Relaxed surfaces of F5Ba3O5Hf2K2Cl (P4mm)

Miller indices refer to the conventional cell with roughly a = 4.2 Å, c = 35.5 Å. A slab's termination, or an adsorbate's site, needn't be the most stable one. Unless it was free, the lattice is the bulk crystal's, which may come from another functional.

A (100) slab (18 Ba, 6 Cl, 30 F, 12 Hf, 12 K and 30 O atoms), relaxed in r2SCAN+rVV10 with the first 36 atoms held:
108
Lattice="4.1751 0 0 0 35.4828 0 0 0 26.2379" pbc="T T F"
F 2.088 3.175 12.075
Ba 0 4.747 12.075
O 2.088 7.159 12.075
Ba 0 9.211 12.075
O 2.088 11.326 12.075
Ba 0 13.423 12.075
O 2.088 15.461 12.075
K 0 17.345 12.075
Cl 0 20.406 12.075
K 0 23.534 12.075
F 0 26.204 12.075
Hf 0 28.29 12.075
O 2.088 28.335 12.075
F 0 30.317 12.075
F 2.088 32.258 12.075
Ba 0 33.846 12.075
F 2.088 35.457 12.075
Ba 2.088 1.58 14.163
F 0 3.175 14.163
F 2.088 5.14 14.163
O 0 7.159 14.163
Hf 2.088 7.205 14.163
O 2.088 9.248 14.163
O 0 11.326 14.163
Hf 2.088 11.327 14.163
O 2.088 13.41 14.163
Hf 2.088 15.447 14.163
O 0 15.461 14.163
F 2.088 17.574 14.163
K 2.088 20.238 14.163
Cl 2.088 23.4 14.163
K 2.088 26.48 14.163
O 0 28.335 14.163
Ba 2.088 30.677 14.163
F 0 32.258 14.163
F 0 35.457 14.163
F 2.088 3.619 7.6
Cl 0 20.368 7.585
K 0 23.415 7.684
F 2.088 35.472 7.714
O 2.088 28.115 7.837
Ba 0 33.948 7.828
O 2.088 11.27 7.923
O 2.088 15.252 7.939
K 0 17.229 7.863
F 2.088 32.459 7.851
Ba 0 5.006 8.047
O 2.088 7.246 7.958
Ba 0 9.229 8.006
Ba 0 13.414 8.004
F 0 26.078 8.037
F 0 30.143 7.961
Hf 0 28.144 8.087
Ba 2.088 1.649 9.807
K 2.088 20.196 9.777
Cl 2.088 23.339 9.814
Ba 2.088 30.82 9.844
F 0 -0.003 9.875
F 0 3.188 9.877
Hf 2.088 11.323 9.94
Hf 2.088 15.422 9.93
F 2.088 17.561 9.886
F 0 32.358 9.877
F 2.088 5.123 10.018
O 0 7.115 9.994
Hf 2.088 7.223 9.966
O 2.088 9.242 10.045
O 0 11.296 9.979
O 2.088 13.382 10.042
O 0 15.424 9.991
O 0 28.227 9.982
K 2.088 26.329 10.068
F 0 30.329 16.142
F 0 26.177 16.241
O 2.088 28.362 16.217
O 2.088 7.246 16.258
Ba 0 9.239 16.275
O 2.088 11.35 16.264
Ba 0 13.405 16.286
O 2.088 15.464 16.27
K 0 17.4 16.303
Hf 0 28.266 16.284
F 2.088 32.247 16.317
F 2.088 3.044 16.357
Cl 0 20.402 16.429
F 2.088 35.436 16.354
Ba 0 4.612 16.463
K 0 23.555 16.484
Ba 0 33.776 16.463
F 2.088 5.228 18.249
Hf 2.088 7.276 18.191
Hf 2.088 11.343 18.217
Hf 2.088 15.426 18.207
O 0 28.437 18.241
Ba 2.088 30.457 18.184
O 0 7.199 18.317
O 2.088 9.298 18.273
O 0 11.366 18.272
O 2.088 13.426 18.267
F 2.088 17.546 18.302
Ba 2.088 1.475 18.423
F 0 2.95 18.417
O 0 15.516 18.376
K 2.088 26.611 18.474
F 0 35.434 18.535
K 2.088 20.271 18.577
F 0 31.91 18.558
Cl 2.088 23.375 18.654

A (101) slab (18 Ba, 6 Cl, 30 F, 12 Hf, 12 K and 30 O atoms), relaxed in r2SCAN+rVV10 with the first 45 atoms held:
108
Lattice="4.1751 0 0 0 35.7276 0 0 0 29.565" pbc="T T F"
Ba 0 4.227 12.23
Cl 2.088 22.996 12.337
O 2.088 6.622 12.512
K 2.088 26.055 12.697
Ba 0 8.66 12.752
O 0 27.897 12.913
O 2.088 10.76 12.999
Ba 0 12.843 13.244
Ba 2.088 30.223 13.187
F 0 31.793 13.372
O 2.088 14.867 13.482
K 0 16.739 13.703
F 0 34.971 13.746
Ba 2.088 0.838 13.933
F 0 2.421 14.12
Cl 0 19.778 14.06
F 2.088 4.373 14.349
K 0 22.885 14.426
O 0 6.378 14.585
Hf 2.088 6.424 14.591
F 0 25.537 14.738
O 2.088 8.452 14.829
Hf 0 27.608 14.982
O 2.088 27.653 14.987
O 0 10.516 15.072
Hf 2.088 10.518 15.073
F 0 29.622 15.218
O 2.088 12.586 15.316
F 2.088 31.549 15.445
O 0 14.623 15.556
Hf 2.088 14.609 15.554
Ba 0 33.126 15.631
F 2.088 16.722 15.802
F 2.088 34.727 15.819
K 2.088 19.367 16.114
F 2.088 2.177 16.193
Ba 0 3.739 16.377
Cl 2.088 22.508 16.483
O 2.088 6.134 16.659
K 2.088 25.567 16.843
Ba 0 8.172 16.898
O 2.088 10.273 17.146
O 0 27.409 17.06
Ba 2.088 29.735 17.334
Ba 0 12.355 17.391
F 2.088 3.598 7.628
Ba 0 4.962 8.253
O 2.088 7.183 8.429
Ba 0 9.168 8.712
O 2.088 11.186 8.869
Ba 0 13.324 9.2
O 2.088 15.149 9.352
F 0 35.614 9.432
K 0 17.142 9.527
Ba 2.088 1.423 9.634
Cl 0 20.311 9.647
F 0 2.984 9.862
F 2.088 4.848 10.225
K 0 23.311 10.195
O 0 6.826 10.442
Hf 2.088 6.938 10.42
O 2.088 8.93 10.738
F 0 25.941 10.759
O 2.088 27.97 10.765
O 0 10.978 10.914
Hf 2.088 11.012 10.88
Hf 0 28.005 11
F 0 29.976 11.05
O 2.088 13.044 11.218
O 0 15.079 11.409
Hf 2.088 15.085 11.351
F 2.088 32.22 11.437
Ba 0 33.691 11.417
F 2.088 17.215 11.553
F 2.088 35.349 11.551
K 2.088 19.858 11.788
F 2.088 2.632 11.948
O 2.088 14.386 17.64
F 0 31.355 17.577
K 0 16.302 17.919
F 0 34.354 17.98
F 0 1.732 18.1
Ba 2.088 0.291 18.168
Cl 0 19.267 18.385
F 2.088 3.986 18.47
Hf 2.088 5.998 18.598
O 0 5.963 18.694
K 0 22.391 18.801
O 2.088 8.017 18.869
F 0 25.031 18.891
Hf 2.088 10.046 19.082
O 0 10.074 19.147
O 2.088 27.204 19.104
Hf 0 27.1 19.165
F 0 29.164 19.254
O 2.088 12.122 19.359
Hf 2.088 14.106 19.561
O 0 14.183 19.74
F 2.088 31.014 19.65
F 2.088 16.208 19.898
Ba 0 32.56 19.921
F 2.088 34.107 20.119
K 2.088 18.886 20.503
Cl 2.088 21.967 20.94
K 2.088 25.196 21.142
O 0 27.058 21.128
Ba 2.088 29.066 21.307
F 0 30.5 21.865

A (102) slab (18 Ba, 6 Cl, 30 F, 12 Hf, 12 K and 30 O atoms), relaxed in r2SCAN+rVV10 with the first 66 atoms held:
108
Lattice="4.1751 0 0 0 36.4521 0 0 0 31.7278" pbc="T T F"
O 2.088 14.093 12.296
O 0 5.534 12.427
Hf 2.088 5.579 12.437
Ba 0 32.946 12.444
K 0 15.928 12.728
K 2.088 25.298 12.789
F 2.088 34.515 12.813
O 2.088 7.567 12.905
O 0 27.103 13.213
O 0 9.59 13.381
Hf 2.088 9.591 13.381
Cl 0 18.907 13.429
F 2.088 1.177 13.546
Ba 2.088 29.383 13.75
Ba 0 2.708 13.906
O 2.088 11.619 13.859
K 0 21.952 14.146
F 0 30.922 14.112
O 0 13.615 14.328
Hf 2.088 13.601 14.325
O 2.088 5.056 14.459
F 2.088 15.672 14.812
F 0 24.551 14.757
F 0 34.036 14.845
Ba 0 7.053 14.929
Hf 0 26.581 15.235
O 2.088 26.625 15.245
Ba 2.088 35.6 15.213
O 2.088 9.112 15.413
K 2.088 18.265 15.423
F 0 0.699 15.578
F 0 28.555 15.7
Ba 0 11.153 15.894
F 2.088 2.612 16.028
Cl 2.088 21.343 16.147
F 2.088 30.444 16.144
O 2.088 13.137 16.36
O 0 4.578 16.491
Hf 2.088 4.623 16.501
Ba 0 31.99 16.508
K 0 14.971 16.792
K 2.088 24.342 16.853
F 2.088 33.558 16.877
O 2.088 6.611 16.969
O 0 26.147 17.277
O 0 8.634 17.445
Hf 2.088 8.635 17.446
Cl 0 17.95 17.493
F 2.088 0.221 17.61
Ba 2.088 28.427 17.814
O 2.088 10.662 17.923
Ba 0 1.752 17.97
K 0 20.996 18.21
F 0 29.965 18.176
Hf 2.088 12.645 18.389
O 0 12.659 18.392
O 2.088 4.1 18.523
F 0 23.594 18.821
F 2.088 14.716 18.876
F 0 33.08 18.909
Ba 0 6.097 18.993
Hf 0 25.625 19.299
O 2.088 25.668 19.309
Ba 2.088 34.643 19.277
O 2.088 8.156 19.477
K 2.088 17.309 19.487
F 2.088 4.573 8.026
O 0 6.497 8.394
Hf 2.088 6.57 8.535
O 2.088 8.553 8.9
F 2.088 2.072 9.344
Hf 2.088 10.535 9.438
O 0 10.561 9.39
Ba 0 3.571 9.667
O 2.088 12.564 9.882
O 0 14.614 10.258
O 2.088 6.118 10.412
Hf 2.088 14.502 10.399
Ba 0 8.048 10.846
F 2.088 16.57 10.81
F 0 35.047 10.77
Ba 2.088 0.114 11.089
O 2.088 10.08 11.338
K 2.088 19.278 11.269
F 0 1.669 11.477
F 2.088 3.605 11.826
Ba 0 12.094 11.797
Cl 2.088 22.188 11.972
F 2.088 31.433 12.1
F 0 36.183 19.639
Ba 0 10.235 19.854
F 0 27.547 19.961
O 2.088 12.079 20.317
F 2.088 29.485 20.273
Cl 2.088 20.334 20.356
Ba 0 31.042 20.615
K 0 13.902 20.836
K 2.088 23.255 20.814
F 2.088 32.555 20.964
O 0 25.034 21.308
Cl 0 16.951 21.696
Ba 2.088 27.598 22.021
K 0 19.834 22.438
F 0 29.066 22.394
F 0 22.558 22.794
Hf 0 24.578 23.148
O 2.088 24.537 23.386
F 0 26.521 23.693

A (201) slab (30 Ba, 10 Cl, 50 F, 20 Hf, 20 K and 50 O atoms), relaxed in r2SCAN+rVV10 with the first 70 atoms held:
180
Lattice="4.1751 0 0 0 71.0884 0 0 0 26.2198" pbc="T T F"
Cl 0 20.125 11.184
K 2.088 55.502 11.174
K 0 23.249 11.368
Cl 2.088 58.659 11.36
F 0 25.914 11.524
K 2.088 61.734 11.541
Hf 0 27.996 11.647
O 2.088 28.041 11.65
O 0 63.585 11.65
F 0 30.02 11.766
Ba 2.088 65.923 11.787
F 2.088 31.957 11.88
F 0 67.501 11.88
Ba 0 33.542 11.973
F 2.088 35.151 12.068
F 0 70.695 12.068
Ba 2.088 1.21 12.162
F 0 2.801 12.256
F 2.088 38.346 12.256
Ba 0 39.916 12.348
F 2.088 4.764 12.371
O 0 6.779 12.49
Hf 2.088 6.825 12.493
O 2.088 42.323 12.49
O 2.088 8.864 12.613
Ba 0 44.372 12.61
O 0 10.939 12.735
Hf 2.088 10.94 12.735
O 2.088 46.483 12.735
O 2.088 13.019 12.857
Ba 0 48.576 12.858
O 0 15.066 12.977
Hf 2.088 15.052 12.977
O 2.088 50.61 12.977
F 2.088 17.176 13.102
K 0 52.492 13.088
K 2.088 19.835 13.258
Cl 0 55.547 13.268
Cl 2.088 22.992 13.444
K 0 58.67 13.452
K 2.088 26.067 13.625
F 0 61.335 13.608
O 0 27.918 13.734
Hf 0 63.418 13.731
O 2.088 63.462 13.734
Ba 2.088 30.257 13.871
F 0 65.442 13.85
F 0 31.834 13.964
F 2.088 67.378 13.964
Ba 0 68.964 14.057
F 0 35.028 14.152
Ba 2.088 36.632 14.246
F 2.088 70.573 14.152
F 2.088 2.679 14.34
F 0 38.223 14.34
Ba 0 4.249 14.432
F 2.088 40.185 14.455
O 2.088 6.656 14.574
O 0 42.201 14.574
Hf 2.088 42.247 14.577
Ba 0 8.705 14.694
O 2.088 44.285 14.697
O 2.088 10.816 14.819
O 0 46.36 14.819
Hf 2.088 46.361 14.819
Ba 0 12.909 14.942
O 2.088 48.441 14.941
O 2.088 14.944 15.061
O 0 50.488 15.061
Hf 2.088 50.474 15.061
F 0 70.828 7.709
F 2.088 38.961 7.849
Ba 2.088 1.296 7.886
F 0 2.764 7.987
F 2.088 5.082 8.308
O 0 7.048 8.373
Ba 0 40.408 8.363
O 2.088 42.595 8.385
Hf 2.088 7.121 8.493
O 2.088 9.139 8.531
Ba 0 44.634 8.565
O 2.088 46.682 8.59
O 0 11.191 8.664
Hf 2.088 11.189 8.702
O 2.088 13.25 8.78
O 0 15.318 8.815
Ba 0 48.8 8.815
O 2.088 50.707 8.849
K 0 52.582 8.924
Cl 0 55.879 8.942
Hf 2.088 15.263 8.961
F 2.088 17.337 9.019
K 2.088 20.298 8.976
Cl 2.088 23.148 9.117
K 0 58.731 9.174
K 2.088 26.55 9.369
F 0 31.777 9.545
O 2.088 63.61 9.516
F 0 61.573 9.604
O 0 28.232 9.668
Hf 0 63.612 9.726
F 0 65.599 9.73
Ba 0 69.178 9.827
Ba 2.088 30.333 9.852
F 2.088 67.757 9.924
F 2.088 70.855 9.907
F 2.088 2.78 10.036
Ba 0 4.328 10.03
F 0 35.473 9.979
Ba 2.088 36.957 9.991
F 0 38.521 10.108
F 2.088 40.397 10.333
O 2.088 6.984 10.427
O 0 42.386 10.41
Hf 2.088 42.504 10.402
Ba 0 8.981 10.493
O 2.088 44.519 10.558
O 0 46.584 10.635
Hf 2.088 46.606 10.625
O 2.088 11.069 10.662
Ba 0 13.148 10.728
O 2.088 48.67 10.805
O 2.088 15.153 10.902
O 0 50.733 10.901
Hf 2.088 50.706 10.865
K 0 17.189 10.961
F 2.088 52.886 10.96
F 2.088 52.639 15.173
K 0 16.92 15.298
Cl 0 19.828 15.528
K 2.088 55.088 15.54
F 0 25.664 15.726
Cl 2.088 58.422 15.696
K 2.088 61.316 15.68
K 0 23.152 15.753
Hf 0 27.772 15.812
O 2.088 27.846 15.796
F 0 29.831 15.832
O 0 63.295 15.774
F 2.088 31.703 16.083
Ba 0 33.263 16.214
F 2.088 34.755 16.243
Ba 2.088 65.859 16.17
F 0 67.388 16.176
F 0 2.405 16.296
F 0 70.399 16.31
Ba 2.088 1.009 16.392
Ba 0 39.909 16.373
F 2.088 4.605 16.489
Hf 2.088 6.628 16.519
O 0 6.589 16.614
O 2.088 42.127 16.592
O 2.088 8.65 16.657
F 2.088 38.51 16.74
Ba 0 44.143 16.652
O 0 10.705 16.816
Hf 2.088 10.699 16.771
O 2.088 12.762 16.908
O 2.088 46.23 16.858
Ba 0 48.3 16.88
Hf 2.088 14.771 17.003
O 0 14.807 17.147
O 2.088 50.281 17.078
F 2.088 16.83 17.248
K 0 51.986 17.318
F 0 61.082 17.629
K 2.088 19.834 17.689
Hf 0 63.11 17.677
O 0 27.841 17.808
Ba 2.088 29.874 17.849
Cl 0 55.286 17.758
K 0 58.148 17.832
Cl 2.088 22.723 17.93
O 2.088 63.122 17.896
F 0 65.108 17.921
K 2.088 26.119 17.951
F 2.088 67.41 18.214
F 0 31.345 18.33
Ba 0 68.886 18.333
F 2.088 70.431 18.515

A (100) slab (30 Ba, 10 Cl, 50 F, 20 Hf, 20 K and 50 O atoms), relaxed in r2SCAN+rVV10 with the first 72 atoms held:
180
Lattice="4.1751 0 0 0 35.4828 0 0 0 34.5881" pbc="T T F"
Ba 2.088 1.58 14.163
F 0 3.175 14.163
F 2.088 5.14 14.163
O 0 7.159 14.163
Hf 2.088 7.205 14.163
O 2.088 9.248 14.163
O 0 11.326 14.163
Hf 2.088 11.327 14.163
O 2.088 13.41 14.163
Hf 2.088 15.447 14.163
O 0 15.461 14.163
F 2.088 17.574 14.163
K 2.088 20.238 14.163
Cl 2.088 23.4 14.163
K 2.088 26.48 14.163
O 0 28.335 14.163
Ba 2.088 30.677 14.163
F 0 32.258 14.163
F 0 35.457 14.163
F 2.088 3.175 16.25
Ba 0 4.747 16.25
O 2.088 7.159 16.25
Ba 0 9.211 16.25
O 2.088 11.326 16.25
Ba 0 13.423 16.25
O 2.088 15.461 16.25
K 0 17.345 16.25
Cl 0 20.406 16.25
K 0 23.534 16.25
F 0 26.204 16.25
Hf 0 28.29 16.25
O 2.088 28.335 16.25
F 0 30.317 16.25
F 2.088 32.258 16.25
Ba 0 33.846 16.25
F 2.088 35.457 16.25
Ba 2.088 1.58 18.338
F 0 3.175 18.338
F 2.088 5.14 18.338
O 0 7.159 18.338
Hf 2.088 7.205 18.338
O 2.088 9.248 18.338
O 0 11.326 18.338
Hf 2.088 11.327 18.338
O 2.088 13.41 18.338
Hf 2.088 15.447 18.338
O 0 15.461 18.338
F 2.088 17.574 18.338
K 2.088 20.238 18.338
Cl 2.088 23.4 18.338
K 2.088 26.48 18.338
O 0 28.335 18.338
Ba 2.088 30.677 18.338
F 0 32.258 18.338
F 0 35.457 18.338
F 2.088 3.175 20.425
Ba 0 4.747 20.425
O 2.088 7.159 20.425
Ba 0 9.211 20.425
O 2.088 11.326 20.425
Ba 0 13.423 20.425
O 2.088 15.461 20.425
K 0 17.345 20.425
Cl 0 20.406 20.425
K 0 23.534 20.425
F 0 26.204 20.425
Hf 0 28.29 20.425
O 2.088 28.335 20.425
F 0 30.317 20.425
F 2.088 32.258 20.425
Ba 0 33.846 20.425
F 2.088 35.457 20.425
Cl 0 20.336 7.494
F 2.088 3.653 7.576
K 0 23.378 7.613
F 2.088 35.478 7.628
F 2.088 32.456 7.794
Ba 0 33.968 7.773
K 0 17.189 7.86
O 2.088 28.075 7.918
Ba 0 5.056 8.041
O 2.088 7.242 7.995
Ba 0 9.23 8.045
O 2.088 11.242 7.96
Ba 0 13.395 8.028
O 2.088 15.211 7.958
F 0 26.019 7.984
F 0 30.081 8.088
Hf 0 28.067 8.164
Ba 2.088 1.706 9.707
K 2.088 20.145 9.678
F 0 0.022 9.808
F 0 3.23 9.845
Cl 2.088 23.298 9.755
Ba 2.088 30.849 9.805
F 2.088 17.537 9.853
F 0 32.417 9.851
F 2.088 5.12 10.031
O 0 7.107 10.031
Hf 2.088 7.219 10.009
O 0 11.284 10.012
Hf 2.088 11.312 9.979
O 0 15.405 10.003
Hf 2.088 15.403 9.953
O 2.088 9.232 10.096
O 2.088 13.365 10.078
K 2.088 26.27 10.135
O 0 28.045 10.056
F 2.088 0.05 11.923
Cl 0 20.366 11.939
F 0 30.274 11.914
F 2.088 3.108 11.993
K 0 23.405 11.989
F 2.088 32.286 12.009
Ba 0 33.934 12.021
Ba 0 4.761 12.084
O 2.088 7.107 12.118
Ba 0 9.237 12.117
O 2.088 11.301 12.115
Ba 0 13.416 12.098
O 2.088 15.472 12.098
K 0 17.305 12.058
Hf 0 28.262 12.15
O 2.088 28.302 12.102
F 0 26.161 12.175
O 0 28.324 22.444
O 0 7.221 22.479
Hf 2.088 7.213 22.474
O 2.088 9.275 22.48
Hf 2.088 11.334 22.463
O 0 11.361 22.509
O 2.088 13.427 22.496
O 0 15.48 22.512
Hf 2.088 15.457 22.463
F 2.088 17.583 22.525
K 2.088 26.467 22.497
Ba 2.088 30.674 22.517
Ba 2.088 1.51 22.582
F 0 3.162 22.577
F 2.088 5.169 22.61
K 2.088 20.315 22.63
Cl 2.088 23.376 22.629
F 0 32.34 22.575
F 0 35.395 22.644
F 0 26.167 24.547
O 2.088 28.357 24.516
F 0 30.316 24.456
O 2.088 7.305 24.573
Ba 0 9.258 24.606
O 2.088 11.358 24.574
Ba 0 13.42 24.618
O 2.088 15.47 24.582
K 0 17.41 24.632
Hf 0 28.254 24.574
F 2.088 32.212 24.711
F 2.088 2.999 24.754
F 2.088 35.419 24.776
Ba 0 4.568 24.855
Cl 0 20.398 24.861
K 0 23.564 24.899
Ba 0 33.736 24.874
Hf 2.088 7.3 26.504
Hf 2.088 11.359 26.53
Hf 2.088 15.438 26.519
O 0 28.403 26.537
Ba 2.088 30.402 26.534
F 2.088 5.251 26.572
O 0 7.215 26.627
O 2.088 9.317 26.614
O 0 11.382 26.578
O 2.088 13.437 26.589
F 2.088 17.549 26.643
O 0 15.523 26.685
Ba 2.088 1.443 26.839
F 0 2.937 26.826
K 2.088 26.596 26.773
F 0 31.844 26.944
K 2.088 20.274 27.002
F 0 35.417 26.965
Cl 2.088 23.364 27.069

A (101) slab (30 Ba, 10 Cl, 50 F, 20 Hf, 20 K and 50 O atoms), relaxed in r2SCAN+rVV10 with the first 72 atoms held:
180
Lattice="4.1751 0 0 0 35.7276 0 0 0 37.8581" pbc="T T F"
O 2.088 8.452 14.829
Hf 0 27.608 14.982
O 2.088 27.653 14.987
O 0 10.516 15.072
Hf 2.088 10.518 15.073
F 0 29.622 15.218
O 2.088 12.586 15.316
F 2.088 31.549 15.445
O 0 14.623 15.556
Hf 2.088 14.609 15.554
Ba 0 33.126 15.631
F 2.088 16.722 15.802
F 2.088 34.727 15.819
K 2.088 19.367 16.114
F 2.088 2.177 16.193
Ba 0 3.739 16.377
Cl 2.088 22.508 16.483
O 2.088 6.134 16.659
K 2.088 25.567 16.843
Ba 0 8.172 16.898
O 2.088 10.273 17.146
O 0 27.409 17.06
Ba 2.088 29.735 17.334
Ba 0 12.355 17.391
F 0 31.305 17.518
O 2.088 14.379 17.629
K 0 16.251 17.849
F 0 34.483 17.892
Ba 2.088 0.35 18.08
Cl 0 19.29 18.207
F 0 1.933 18.266
F 2.088 3.885 18.496
K 0 22.397 18.572
O 0 5.89 18.732
Hf 2.088 5.936 18.737
F 0 25.049 18.884
O 2.088 7.965 18.976
Hf 0 27.121 19.128
O 2.088 27.165 19.133
O 0 10.029 19.219
Hf 2.088 10.03 19.219
F 0 29.134 19.365
O 2.088 12.098 19.462
F 2.088 31.061 19.592
O 0 14.135 19.702
Hf 2.088 14.121 19.7
Ba 0 32.638 19.777
F 2.088 16.234 19.949
F 2.088 34.239 19.966
F 2.088 1.689 20.34
K 2.088 18.879 20.26
Ba 0 3.251 20.523
Cl 2.088 22.02 20.63
O 2.088 5.646 20.805
Ba 0 7.684 21.045
K 2.088 25.079 20.99
O 0 26.921 21.207
O 2.088 9.785 21.292
Ba 0 11.867 21.537
Ba 2.088 29.247 21.48
F 0 30.817 21.665
O 2.088 13.891 21.775
K 0 15.763 21.996
F 0 33.995 22.039
Ba 2.088 35.59 22.227
F 0 1.445 22.413
Cl 0 18.802 22.353
F 2.088 3.397 22.643
K 0 21.909 22.719
O 0 5.402 22.878
Hf 2.088 5.448 22.884
F 0 24.561 23.031
F 2.088 3.666 7.611
Ba 0 5.053 8.249
O 2.088 7.199 8.468
Ba 0 9.18 8.753
O 2.088 11.164 8.904
Ba 0 13.316 9.225
F 0 0.025 9.334
O 2.088 15.114 9.368
K 0 17.105 9.508
Cl 0 20.275 9.508
Ba 2.088 1.584 9.572
F 0 3.085 9.859
K 0 23.297 9.979
F 2.088 4.866 10.213
O 0 6.838 10.479
Hf 2.088 6.944 10.466
F 0 25.896 10.693
O 2.088 8.928 10.796
O 2.088 27.941 10.768
O 0 10.974 10.948
Hf 2.088 11.01 10.918
Hf 0 27.936 11.016
F 0 29.938 11.115
F 2.088 32.367 11.228
O 2.088 13.035 11.255
Ba 0 33.871 11.25
O 0 15.07 11.42
Hf 2.088 15.076 11.373
F 2.088 17.204 11.524
F 2.088 35.467 11.468
K 2.088 19.832 11.655
F 2.088 2.674 11.947
Cl 2.088 22.961 12.087
Ba 0 4.292 12.266
O 2.088 6.554 12.549
K 2.088 25.894 12.75
Ba 0 8.696 12.798
O 0 27.773 12.907
O 2.088 10.737 13.035
Ba 2.088 30.5 12.986
F 0 31.964 13.241
Ba 0 12.845 13.269
O 2.088 14.881 13.507
F 0 34.963 13.612
K 0 16.716 13.692
Ba 2.088 0.866 13.884
Cl 0 19.772 13.92
F 0 2.412 14.091
K 0 22.802 14.322
F 2.088 4.349 14.368
O 0 6.356 14.611
Hf 2.088 6.424 14.596
F 0 25.526 14.701
O 2.088 7.498 23.106
O 2.088 26.71 23.242
Hf 2.088 9.547 23.318
Hf 0 26.642 23.277
O 0 9.57 23.365
F 0 28.67 23.501
O 2.088 11.625 23.593
Hf 2.088 13.644 23.799
O 0 13.663 23.849
F 2.088 30.579 23.752
Ba 0 32.128 23.984
F 2.088 15.749 24.109
F 2.088 33.755 24.234
K 2.088 18.444 24.53
F 2.088 1.007 24.611
Ba 0 2.488 24.922
Cl 2.088 21.483 24.889
O 2.088 5.286 24.959
K 2.088 24.565 25.096
Ba 0 7.229 25.22
O 0 26.435 25.286
O 2.088 9.33 25.419
Ba 2.088 28.709 25.609
Ba 0 11.367 25.7
O 2.088 13.41 25.904
F 0 30.338 25.906
K 0 15.326 26.179
F 0 33.261 26.382
Ba 2.088 34.852 26.611
F 0 0.615 26.654
F 2.088 3.022 26.711
Cl 0 18.264 26.759
Hf 2.088 5.061 26.88
O 0 4.977 26.996
F 0 24.013 27.095
O 2.088 7.062 27.201
K 0 21.39 27.158
O 2.088 26.177 27.343
O 0 9.116 27.411
Hf 2.088 9.098 27.361
Hf 0 26.077 27.391
F 0 28.131 27.542
O 2.088 11.157 27.662
Hf 2.088 13.15 27.825
O 0 13.217 27.998
F 2.088 29.923 27.981
F 2.088 15.234 28.195
Ba 0 31.425 28.293
F 2.088 32.982 28.524
K 2.088 17.879 28.87
Cl 2.088 20.947 29.296
K 2.088 24.158 29.376
O 0 25.986 29.36
Ba 2.088 27.955 29.597
F 0 29.381 30.196
